Relaxed point defects in LaBi15W8O48 (P1)

Each is one defect in a periodic cell, named by the atoms that it adds and removes. Nearby atoms may have rearranged, and its site needn't be the most stable one. Unless it was free, the lattice is the bulk crystal's, which may come from another functional.

O in place of one W atom (Bi30La2O97W15, charge -1, atomic moments summing to 0.8 μB), loosely relaxed in r2SCAN+rVV10:
144
Lattice="-10.8528 0.0069 -0.0082 -0.0083 -0.0165 -10.8533 0.0105 -16.3984 -0.0247" pbc="T T T"
La -8.093 -9.748 -10.865
W -8.125 -4.129 -10.861
W -2.699 -4.092 -10.851
O -10.179 -14.153 -10.631
O -0.381 -10.541 -10.562
O -5.161 -14.189 -10.497
O -5.725 -10.586 -10.501
O -8.505 -5.924 -10.531
O -3.089 -5.867 -10.467
O -7.828 -2.324 -10.43
O -2.418 -2.276 -10.437
O -1.194 -13.184 -9.87
O -7.057 -12.62 -9.598
O -1.348 -16.338 -9.478
O -9.545 -8.307 -9.459
O -1.398 -8.17 -9.453
O -9.797 -3.832 -9.546
O -4.391 -3.782 -9.549
O -6.799 -0.023 -9.452
O -6.769 -8.217 -9.437
O -4.103 -8.186 -9.446
O -9.485 -0.044 -9.447
O -4.086 -0.028 -9.421
O -9.644 -11.997 -9.091
O -7.031 -4.39 -9.035
O -1.609 -4.336 -9.019
O -4.426 -12.162 -8.913
O -3.185 -12.68 -8.59
Bi -10.767 -15.066 -8.288
Bi -5.445 -15.127 -8.261
O -3.216 -13.982 -8.241
W -8.129 -12.307 -8.173
Bi -0.173 -9.498 -8.158
Bi -8.222 -7.051 -8.195
Bi -2.834 -6.872 -8.221
W -5.48 -4.1 -8.154
Bi -8.109 -1.303 -8.225
Bi -2.645 -1.24 -8.214
Bi -5.471 -9.457 -8.143
W -0.048 -4.101 -8.139
O -7.735 -10.489 -7.921
O -2.506 -10.146 -7.868
O -10.517 -5.874 -7.81
O -5.037 -5.877 -7.849
O -8.454 -14.106 -7.735
O -5.782 -2.291 -7.708
O -0.316 -2.27 -7.726
O -0.892 -12.575 -6.968
O -6.48 -12.555 -6.856
O -9.566 -16.378 -6.765
O -6.865 -16.39 -6.752
O -4.111 -16.327 -6.769
O -1.414 -16.308 -6.77
O -9.516 -8.269 -6.767
O -6.739 -8.187 -6.753
O -9.234 -3.812 -6.816
O -3.812 -3.812 -6.822
O -4.043 -8.187 -6.716
O -1.346 -8.158 -6.74
O -9.159 -11.963 -6.312
O -6.581 -4.399 -6.344
O -1.151 -4.343 -6.325
O -3.827 -11.992 -6.186
Bi -2.63 -9.518 -5.561
Bi -0.128 -1.249 -5.55
Bi -8.258 -15.1 -5.536
W -10.826 -12.273 -5.538
Bi -10.729 -6.959 -5.505
Bi -5.401 -6.966 -5.472
Bi -5.549 -1.269 -5.547
Bi -2.82 -15.121 -5.43
W -5.365 -12.301 -5.431
La -8.129 -9.736 -5.434
W -8.117 -4.111 -5.436
W -2.698 -4.076 -5.432
O -0.292 -10.448 -5.23
O -5.83 -10.508 -5.06
O -8.511 -5.893 -5.097
O -10.52 -14.061 -5.018
O -5.114 -14.129 -5.011
O -3.077 -5.856 -5.05
O -7.783 -2.29 -5.038
O -2.415 -2.259 -5.027
O -1.66 -12.458 -4.232
O -1.341 -16.322 -4.056
O -7.101 -12.589 -4.115
O -9.779 -3.788 -4.116
O -4.378 -3.779 -4.122
O -6.725 -16.37 -4.028
O -3.993 -16.393 -4.039
O -9.54 -8.262 -4.021
O -6.799 -8.176 -4.007
O -4.114 -8.196 -4.028
O -1.401 -8.161 -4.031
O -9.467 -0.023 -4.024
O -4.312 -12.064 -3.554
O -9.7 -11.955 -3.629
O -7.028 -4.358 -3.612
O -1.598 -4.314 -3.602
Bi -10.729 -15.11 -2.811
Bi -5.331 -15.121 -2.831
W -2.708 -12.288 -2.772
Bi -5.513 -9.454 -2.775
Bi -0.164 -9.445 -2.759
Bi -2.832 -6.906 -2.814
Bi -8.055 -1.301 -2.831
Bi -2.603 -1.267 -2.777
W -8.199 -12.279 -2.709
Bi -8.226 -7.009 -2.748
W -5.472 -4.094 -2.729
W -0.037 -4.093 -2.719
O -7.725 -10.46 -2.496
O -2.899 -14.112 -2.387
O -10.525 -5.868 -2.396
O -5.053 -5.872 -2.411
O -8.459 -14.099 -2.289
O -2.405 -10.499 -2.346
O -5.761 -2.288 -2.282
O -0.322 -2.273 -2.28
O -0.882 -12.5 -1.609
O -6.423 -12.549 -1.467
O -9.232 -3.818 -1.391
O -3.803 -3.81 -1.392
O -1.37 -16.366 -1.322
O -9.514 -8.277 -1.34
O -6.738 -8.181 -1.332
O -4.039 -8.19 -1.283
O -1.348 -8.173 -1.292
O -9.514 -0.075 -1.319
O -4.107 -0.055 -1.321
O -6.811 -0.001 -1.321
O -9.116 -11.911 -0.885
O -6.575 -4.377 -0.913
O -1.148 -4.343 -0.894
O -3.741 -12.149 -0.849
Bi -8.22 -15.181 -0.135
Bi -2.816 -15.118 -0.091
W -5.346 -12.357 -0.052
W 0.008 -12.279 -0.063
Bi -10.723 -6.97 -0.062
Bi -5.403 -6.952 -0.064
Bi -5.513 -1.301 -0.097
Bi -0.112 -1.29 -0.085
Bi -2.666 -9.432 -0.032

O in place of one W atom (Bi30La2O97W15, charge -3, atomic moments summing to 0.9 μB), loosely relaxed in r2SCAN+rVV10:
144
Lattice="-10.8528 0.0069 -0.0082 -0.0083 -0.0165 -10.8533 0.0105 -16.3984 -0.0247" pbc="T T T"
Bi -8.219 -15.137 -10.854
W -5.343 -12.26 -10.862
W -8.121 -4.125 -10.861
W -10.749 -12.229 -10.736
O -10.598 -14.112 -10.568
O -5.739 -10.462 -10.563
O -8.496 -5.935 -10.54
O -3.088 -5.921 -10.484
O -2.431 -2.341 -10.453
O -5.242 -14.075 -10.434
O -7.83 -2.341 -10.399
O -7.22 -12.524 -9.561
O -1.761 -12.459 -9.638
O -9.805 -3.875 -9.563
O -4.39 -3.848 -9.568
O -9.528 -8.297 -9.493
O -6.781 -8.19 -9.481
O -4.116 -8.187 -9.477
O -1.399 -8.159 -9.502
O -9.516 -0.101 -9.465
O -1.368 -0.021 -9.49
O -6.746 -16.392 -9.418
O -4.039 -16.39 -9.428
O -10.119 -11.883 -9.126
O -4.393 -12.045 -9.002
O -7.031 -4.425 -9.034
O -1.601 -4.409 -9.037
O -7.74 -10.582 -8.454
O -7.721 -11.954 -8.445
Bi -10.622 -15.002 -8.273
Bi -2.829 -6.891 -8.286
Bi -5.353 -15.082 -8.219
W -2.778 -12.271 -8.169
Bi -0.156 -9.459 -8.23
Bi -5.431 -9.435 -8.249
Bi -8.213 -7.031 -8.24
W -5.48 -4.106 -8.161
Bi -8.056 -1.254 -8.151
Bi -2.614 -1.236 -8.162
W -0.047 -4.136 -8.148
O -8.557 -14.407 -7.945
O -2.999 -14.073 -7.759
O -2.459 -10.446 -7.843
O -10.496 -5.92 -7.807
O -5.052 -5.9 -7.815
O -5.78 -2.309 -7.755
O -0.326 -2.338 -7.737
O -1.044 -12.455 -6.944
O -9.506 -8.334 -6.817
O -6.766 -8.282 -6.819
O -4.041 -8.237 -6.761
O -1.332 -8.183 -6.759
O -9.216 -3.851 -6.841
O -3.793 -3.814 -6.847
O -4.104 -16.378 -6.709
O -6.798 -16.336 -6.736
O -9.572 -0.047 -6.707
O -1.419 -0.03 -6.683
O -6.329 -12.865 -6.649
O -3.758 -12.036 -6.289
O -6.555 -4.379 -6.334
O -1.159 -4.411 -6.335
O -9.208 -11.917 -6.223
Bi -8.257 -14.832 -5.885
Bi -5.408 -7 -5.552
Bi -2.75 -15.133 -5.477
W -10.804 -12.259 -5.523
Bi -2.603 -9.477 -5.513
Bi -10.703 -6.983 -5.545
La -8.135 -9.764 -5.425
W -8.105 -4.108 -5.448
W -2.704 -4.108 -5.445
Bi -5.535 -1.204 -5.434
Bi -0.051 -1.244 -5.446
W -5.275 -12.348 -5.338
O -10.558 -14.092 -5.195
O -5.839 -10.566 -5.115
O -0.313 -10.456 -5.111
O -8.466 -5.922 -5.124
O -3.142 -5.888 -5.089
O -7.84 -2.297 -5.044
O -2.412 -2.328 -4.984
O -4.925 -14.142 -4.842
O -1.585 -12.541 -4.16
O -7.027 -12.649 -4.052
O -9.515 -8.275 -4.064
O -6.787 -8.218 -4.059
O -4.107 -8.231 -4.079
O -1.398 -8.148 -4.057
O -9.787 -3.86 -4.144
O -4.392 -3.811 -4.135
O -6.666 -16.373 -3.976
O -1.301 -16.378 -4.004
O -9.479 -0.012 -3.985
O -3.995 -0.044 -3.972
O -9.719 -12.111 -3.629
O -1.59 -4.413 -3.616
O -7.045 -4.337 -3.609
O -4.216 -11.978 -3.542
Bi -2.849 -6.894 -2.85
Bi -10.702 -15.126 -2.778
Bi -5.273 -15.089 -2.777
Bi -5.491 -9.474 -2.803
Bi -8.208 -7.01 -2.816
Bi -2.604 -1.289 -2.758
Bi -8.051 -1.195 -2.803
W -8.184 -12.329 -2.712
W -2.585 -12.331 -2.678
Bi -0.167 -9.47 -2.744
W -5.48 -4.091 -2.733
W -0.035 -4.119 -2.735
O -7.817 -10.474 -2.57
O -3.055 -14.133 -2.392
O -2.371 -10.437 -2.4
O -10.476 -5.893 -2.38
O -5.093 -5.894 -2.435
O -5.699 -2.301 -2.254
O -0.318 -2.318 -2.328
O -8.45 -14.096 -2.198
O -1.144 -12.588 -1.427
O -6.513 -12.451 -1.365
O -9.499 -8.235 -1.374
O -6.73 -8.187 -1.388
O -4.045 -8.201 -1.367
O -1.354 -8.098 -1.368
O -3.783 -3.886 -1.42
O -9.222 -3.823 -1.396
O -1.356 -16.362 -1.33
O -9.536 -0.008 -1.27
O -4.074 -0.049 -1.25
O -6.836 -16.386 -1.24
O -3.794 -12.047 -0.874
O -9.201 -11.925 -0.887
O -6.57 -4.379 -0.912
O -1.135 -4.393 -0.909
Bi -2.559 -9.496 -0.172
Bi -2.742 -15.154 -0.061
O -0.422 -10.379 -0.069
La -8.089 -9.706 -0.092
Bi -5.38 -6.959 -0.133
Bi -10.707 -6.923 -0.127
W -2.683 -4.114 -0.017
Bi -5.524 -1.264 -0.036
Bi -0.085 -1.271 -0.028

La in place of one O atom (Bi30La3O95W16, charge +1), loosely relaxed in r2SCAN+rVV10:
144
Lattice="-10.8528 0.0069 -0.0082 -0.0083 -0.0165 -10.8533 0.0105 -16.3984 -0.0247" pbc="T T T"
Bi -8.214 -15.172 -10.874
W -5.411 -12.341 -10.769
W -0.017 -12.308 -10.794
W -2.759 -4.137 -10.765
W -8.118 -3.992 -10.825
O -5.149 -14.137 -10.574
O -3.068 -6.023 -10.594
O -7.819 -2.221 -10.566
O -10.433 -14.09 -10.51
O -0.33 -10.46 -10.499
O -5.842 -10.439 -10.442
O -2.434 -2.305 -10.44
O -9.681 -8.228 -9.62
O -1.329 -16.334 -9.473
O -1.488 -12.586 -9.472
O -4.147 -8.3 -9.498
O -1.466 -8.223 -9.482
O -6.915 -12.575 -9.435
O -6.832 -4.452 -9.353
O -9.511 -3.961 -9.398
O -9.448 -0.042 -9.4
O -6.723 -0.035 -9.4
O -4.041 -0.014 -9.439
O -4.146 -12.003 -9.265
O -6.923 -8.231 -9.284
O -1.355 -4.446 -9.336
O -4.169 -4.024 -9.285
O -9.52 -11.939 -9.241
Bi -8.472 -6.67 -8.882
Bi -5.533 -9.642 -8.43
Bi -2.85 -6.963 -8.359
Bi -0.144 -9.5 -8.258
Bi -10.729 -15.116 -8.227
Bi -5.332 -15.15 -8.183
Bi -2.576 -1.285 -8.213
W -8.14 -12.335 -8.069
W -2.716 -12.314 -8.088
W -0.031 -4.096 -8.096
Bi -8.043 -1.279 -8.131
W -5.495 -4.27 -8.019
O -0.316 -2.237 -7.983
O -8.475 -14.162 -7.832
O -3.068 -14.116 -7.797
O -2.306 -10.475 -7.84
O -5.42 -6.143 -7.752
O -10.502 -5.919 -7.783
O -7.718 -10.515 -7.7
O -5.802 -2.473 -7.631
O -1.353 -16.355 -6.765
O -1.226 -12.601 -6.756
O -1.274 -8.201 -6.779
O -6.789 -16.382 -6.744
O -6.633 -12.677 -6.719
O -9.206 -8.182 -6.677
O -3.986 -8.164 -6.655
O -9.508 -0.041 -6.711
O -4.122 -0.007 -6.719
O -6.981 -4.588 -6.554
O -4.056 -4.246 -6.587
O -1.351 -4.233 -6.639
O -9.497 -3.722 -6.628
O -9.402 -12.089 -6.495
O -4.006 -11.969 -6.544
La -7.284 -7.031 -6.156
Bi -2.538 -9.514 -5.551
Bi -8.206 -15.125 -5.504
Bi -2.802 -15.133 -5.508
Bi -10.771 -6.982 -5.492
Bi -0.085 -1.237 -5.486
W -5.403 -12.303 -5.381
W -2.644 -3.932 -5.354
O -2.615 -2.127 -5.392
Bi -5.482 -1.272 -5.449
W -0.08 -12.408 -5.342
La -8.433 -10.178 -5.268
W -8.247 -3.916 -5.29
O -0.174 -10.482 -5.18
Bi -4.51 -6.597 -5.244
O -7.748 -2.161 -5.208
O -10.526 -14.189 -5.096
O -5.972 -10.523 -5.132
O -5.028 -14.128 -5.048
O -2.57 -5.967 -4.981
O -8.669 -5.804 -4.926
O -6.778 -8.08 -4.197
O -1.517 -12.518 -4.056
O -4 -16.398 -4.003
O -6.725 -16.326 -4.03
O -6.928 -12.662 -4.01
O -9.506 -8.307 -4.027
O -1.334 -8.244 -3.996
O -4.071 -3.904 -3.957
O -9.453 -0.054 -4.005
O -1.314 -0.022 -3.989
O -3.936 -8.217 -3.949
O -6.781 -4.273 -3.908
O -1.316 -3.987 -3.941
O -9.548 -3.572 -3.884
O -9.557 -12.08 -3.831
O -4.161 -11.969 -3.827
Bi -5.609 -9.435 -2.922
Bi -10.734 -15.174 -2.765
Bi -5.282 -15.063 -2.834
Bi -0.095 -9.561 -2.79
O -7.846 -10.422 -2.678
Bi -8.298 -6.992 -2.693
W -5.422 -4.077 -2.664
Bi -7.986 -1.231 -2.724
Bi -2.632 -1.23 -2.668
W -8.127 -12.348 -2.635
W -2.76 -12.267 -2.647
Bi -2.654 -6.988 -2.607
W -0.023 -3.988 -2.588
O -10.616 -5.845 -2.477
O -3.033 -14.102 -2.372
O -2.371 -10.466 -2.356
O -5.046 -5.927 -2.392
O -5.673 -2.233 -2.41
O -8.495 -14.125 -2.284
O -0.379 -2.185 -2.189
O -9.587 -8.255 -1.388
O -6.775 -8.219 -1.394
O -6.776 -16.369 -1.297
O -1.391 -16.348 -1.284
O -1.182 -12.545 -1.324
O -6.677 -12.376 -1.291
O -4.025 -8.281 -1.31
O -1.349 -8.288 -1.305
O -9.514 -0.046 -1.266
O -4.064 -0.009 -1.283
O -6.781 -4.305 -1.209
O -1.415 -4.346 -1.178
O -9.439 -3.78 -1.238
O -4.045 -3.825 -1.187
O -4.012 -12.006 -1.099
O -9.378 -11.861 -1.085
Bi -5.344 -6.958 -0.205
Bi -0.035 -6.914 -0.217
Bi -2.782 -15.094 -0.051
La -8.195 -9.767 -0.115
Bi -2.667 -9.587 -0.089
Bi -5.461 -1.251 -0.056
O -8.528 -5.99 -0.017
Bi -0.107 -1.299 -0.012

La in place of one O atom (Bi30La3O95W16, charge +3), loosely relaxed in r2SCAN+rVV10:
144
Lattice="-10.8528 0.0069 -0.0082 -0.0083 -0.0165 -10.8533 0.0105 -16.3984 -0.0247" pbc="T T T"
La -8.213 -9.836 -10.866
Bi -5.491 -1.25 -10.855
Bi -6.192 -6.676 -10.824
Bi -0.053 -1.212 -10.849
O -0.183 -10.479 -10.711
O -8.312 -6.079 -10.673
W -8.213 -4.031 -10.747
W -2.766 -3.722 -10.701
O -7.79 -2.269 -10.679
O -5.844 -10.558 -10.635
O -2.508 -1.954 -10.58
O -5.143 -14.123 -10.452
O -10.565 -14.118 -10.405
O -7.095 -12.59 -9.657
O -1.598 -12.399 -9.594
O -3.967 -4.657 -9.591
O -9.572 -8.275 -9.472
O -6.937 -8.215 -9.457
O -6.732 -16.372 -9.439
O -3.998 -16.368 -9.433
O -1.297 -16.315 -9.423
O -1.522 -7.982 -9.446
O -9.534 -3.907 -9.386
O -9.43 -0.014 -9.395
O -4.224 -7.785 -9.283
O -6.811 -4.453 -9.342
O -1.416 -4.052 -9.282
O -9.684 -11.989 -9.102
O -4.273 -12.025 -9.117
O -5.157 -2.385 -8.491
Bi -0.293 -9.368 -8.283
Bi -5.452 -9.318 -8.268
Bi -10.738 -15.097 -8.185
Bi -5.32 -15.123 -8.208
W -8.137 -12.317 -8.21
W -2.753 -12.29 -8.192
Bi -8.322 -7.023 -8.083
W -5.471 -4.141 -8.071
Bi -8.089 -1.216 -8.14
Bi -2.645 -1.192 -8.085
W -0.023 -4.042 -7.988
O -7.708 -10.523 -7.929
O -8.432 -14.104 -7.753
O -2.951 -14.104 -7.844
O -10.578 -5.875 -7.813
O -2.457 -10.489 -7.722
Bi -2.928 -6.769 -7.688
O -0.2 -2.182 -7.742
O -5.145 -5.918 -7.589
O -6.455 -12.599 -6.925
O -1.004 -12.558 -6.915
O -9.571 -8.319 -6.808
O -6.763 -8.205 -6.796
O -1.343 -16.327 -6.691
O -1.403 -8.18 -6.692
O -6.724 -3.934 -6.675
O -9.412 -3.793 -6.655
O -3.958 -3.803 -6.729
O -9.467 -0.052 -6.718
O -6.78 -0.062 -6.705
O -4.079 -0.033 -6.691
O -4.083 -8.264 -6.618
O -1.338 -4.263 -6.538
O -3.793 -12.155 -6.364
O -9.19 -11.971 -6.356
Bi -8.194 -15.139 -5.48
Bi -2.792 -15.135 -5.457
W -10.789 -12.294 -5.514
W -5.374 -12.335 -5.509
La -8.094 -9.785 -5.491
Bi -2.644 -9.579 -5.491
Bi -10.709 -6.953 -5.544
Bi -0.07 -1.277 -5.479
Bi -5.552 -6.99 -5.423
O -8.329 -5.939 -5.351
W -8.114 -4.07 -5.364
W -2.76 -3.954 -5.353
O -3.02 -5.975 -5.277
Bi -5.502 -1.253 -5.315
O -5.742 -10.542 -5.204
O -0.3 -10.505 -5.163
O -10.473 -14.093 -5.104
O -2.385 -2.18 -5.129
O -5.173 -14.133 -5.02
O -7.82 -2.278 -4.894
O -1.595 -12.568 -4.194
O -7.103 -12.507 -4.239
O -9.523 -8.266 -4.105
O -1.355 -8.199 -4.103
O -6.725 -16.381 -4
O -1.319 -16.349 -4
O -6.825 -8.25 -4.012
O -4.137 -8.206 -4.001
O -4.128 -3.867 -3.965
O -9.445 -0.027 -3.999
O -4.065 -0.035 -3.998
O -6.731 -4.504 -3.893
O -9.595 -3.951 -3.945
O -1.458 -4.396 -3.832
O -4.251 -12.068 -3.676
O -9.711 -12.025 -3.652
Bi -2.749 -6.733 -3.275
Bi -8.237 -7.008 -2.863
Bi -10.715 -15.119 -2.813
Bi -5.339 -15.115 -2.756
W -2.72 -12.388 -2.805
W -8.153 -12.325 -2.789
Bi -0.086 -9.431 -2.791
Bi -5.463 -9.407 -2.65
W -0.021 -4.19 -2.672
Bi -8.013 -1.311 -2.733
Bi -2.606 -1.223 -2.68
W -5.467 -4.11 -2.607
O -5.806 -2.265 -2.513
O -2.964 -14.152 -2.411
O -8.383 -14.135 -2.391
O -7.797 -10.53 -2.405
O -2.299 -10.55 -2.401
O -10.693 -6.001 -2.394
O -4.802 -5.827 -2.172
O -0.473 -2.446 -2.171
O -6.435 -12.611 -1.506
O -1.033 -12.61 -1.429
O -9.452 -8.273 -1.411
O -6.81 -8.121 -1.394
O -9.523 -16.383 -1.28
O -4.046 -16.379 -1.307
O -6.783 -16.336 -1.315
O -1.335 -16.338 -1.298
O -3.996 -8.493 -1.187
O -1.309 -8.238 -1.24
O -6.791 -4.404 -1.184
O -9.501 -3.997 -1.204
O -4.061 -3.53 -1.146
O -3.793 -12.07 -0.961
O -9.18 -12.122 -0.902
O -1.7 -4.73 -0.946
Bi -2.493 -9.921 -0.315
Bi -8.169 -15.112 -0.096
W -5.382 -12.32 -0.077
Bi -10.528 -6.93 -0.119
La -2.992 -6.837 -0.098
Bi -2.749 -15.12 -0.028
W -10.784 -12.337 -0.044

La in place of one O atom (Bi30La3O95W16, charge +5), loosely relaxed in r2SCAN+rVV10:
144
Lattice="-10.8528 0.0069 -0.0082 -0.0083 -0.0165 -10.8533 0.0105 -16.3984 -0.0247" pbc="T T T"
Bi -8.198 -15.179 -10.864
W -5.396 -12.314 -10.871
O -8.51 -5.958 -10.859
W -2.713 -4.131 -10.849
Bi -0.096 -1.293 -10.845
O -3.051 -5.996 -10.595
O -10.508 -14.088 -10.474
O -5.181 -14.08 -10.48
O -0.323 -10.51 -10.523
O -5.789 -10.443 -10.487
O -7.871 -2.248 -10.488
O -2.481 -2.337 -10.396
O -9.681 -8.23 -9.651
O -1.649 -12.573 -9.599
O -7.083 -12.469 -9.586
O -9.726 -3.958 -9.579
O -4.142 -8.312 -9.51
O -1.453 -8.23 -9.505
O -4.359 -4.03 -9.464
O -1.344 -16.338 -9.448
O -9.464 -0.049 -9.395
O -6.726 -0.028 -9.395
O -4.05 -0.015 -9.428
O -6.922 -8.243 -9.286
O -9.711 -12.005 -9.053
O -4.304 -11.966 -9.086
O -1.584 -4.452 -9.069
O -7.058 -4.421 -9.14
Bi -8.471 -6.706 -8.877
Bi -5.505 -9.632 -8.436
Bi -2.838 -6.977 -8.376
Bi -0.128 -9.497 -8.274
Bi -10.737 -15.131 -8.216
Bi -5.348 -15.15 -8.165
W -8.175 -12.344 -8.159
W -2.745 -12.309 -8.196
W -0.051 -4.076 -8.197
Bi -2.609 -1.265 -8.184
W -5.536 -4.23 -8.13
Bi -8.054 -1.267 -8.137
O -0.321 -2.248 -7.955
O -8.402 -14.163 -7.844
O -3.058 -14.076 -7.773
O -2.282 -10.512 -7.843
O -10.487 -5.851 -7.756
O -7.794 -10.561 -7.669
O -5.375 -6.064 -7.726
O -5.748 -2.467 -7.629
O -6.482 -12.666 -6.86
O -1.103 -12.618 -6.876
O -1.271 -8.215 -6.8
O -3.846 -4.148 -6.759
O -9.314 -3.657 -6.788
O -6.788 -16.388 -6.715
O -4.098 -16.398 -6.72
O -1.367 -16.352 -6.743
O -9.203 -8.165 -6.709
O -4.002 -8.219 -6.689
O -9.511 -0.04 -6.702
O -3.864 -11.954 -6.391
O -1.094 -4.149 -6.373
O -9.267 -12.224 -6.319
O -6.798 -4.531 -6.339
La -7.297 -7.034 -6.139
Bi -2.528 -9.539 -5.579
Bi -8.194 -15.153 -5.49
Bi -2.781 -15.129 -5.48
W -0.046 -12.429 -5.451
W -5.384 -12.307 -5.482
Bi -10.795 -6.98 -5.513
Bi -0.09 -1.217 -5.464
W -2.615 -3.968 -5.447
W -8.24 -3.917 -5.382
Bi -5.459 -1.242 -5.413
La -8.422 -10.14 -5.275
Bi -4.505 -6.656 -5.282
O -0.133 -10.528 -5.21
O -2.606 -2.172 -5.211
O -5.974 -10.56 -5.144
O -2.569 -5.963 -5.067
O -7.761 -2.191 -5.075
O -10.645 -14.19 -5.028
O -5.057 -14.081 -5.012
O -8.705 -5.752 -4.983
O -1.645 -12.455 -4.179
O -6.777 -8.108 -4.233
O -7.086 -12.65 -4.142
O -9.498 -8.288 -4.051
O -4.279 -4.014 -4.148
O -9.775 -3.598 -4.061
O -4.014 -16.38 -3.987
O -1.313 -16.399 -3.992
O -6.73 -16.308 -4.011
O -3.923 -8.236 -3.965
O -1.33 -8.248 -4.015
O -9.461 -0.052 -3.989
O -9.702 -12.126 -3.671
O -4.299 -11.954 -3.664
O -6.992 -4.314 -3.655
O -1.592 -4.09 -3.651
Bi -5.594 -9.425 -2.926
Bi -5.302 -15.073 -2.788
W -2.772 -12.264 -2.762
Bi -0.09 -9.537 -2.795
W -5.443 -4.096 -2.757
Bi -10.756 -15.177 -2.741
W -8.166 -12.373 -2.728
Bi -8.314 -6.972 -2.703
W -0.065 -3.985 -2.689
Bi -8.006 -1.217 -2.715
Bi -2.651 -1.225 -2.678
O -7.852 -10.473 -2.639
Bi -2.652 -7.003 -2.629
O -10.586 -5.815 -2.461
O -2.998 -14.063 -2.368
O -5.067 -5.917 -2.36
O -5.604 -2.277 -2.425
O -2.36 -10.502 -2.338
O -8.424 -14.127 -2.244
O -0.337 -2.22 -2.178
O -1.032 -12.559 -1.443
O -6.537 -12.409 -1.404
O -9.584 -8.23 -1.408
O -6.773 -8.195 -1.418
O -3.823 -3.854 -1.363
O -9.232 -3.769 -1.434
O -6.763 -16.369 -1.283
O -4.057 -16.396 -1.294
O -1.384 -16.357 -1.27
O -4.016 -8.272 -1.329
O -1.349 -8.285 -1.326
O -9.503 -0.052 -1.249
O -6.553 -4.253 -0.966
O -3.866 -12.037 -0.945
O -9.228 -11.929 -0.919
O -1.163 -4.335 -0.919
Bi -5.332 -6.942 -0.23
Bi -0.047 -6.914 -0.224
La -8.153 -9.712 -0.136
Bi -2.666 -9.584 -0.099
W -8.087 -3.978 -0.074
Bi -2.764 -15.109 -0.033
W -10.817 -12.296 -0.045
Bi -5.45 -1.234 -0.025
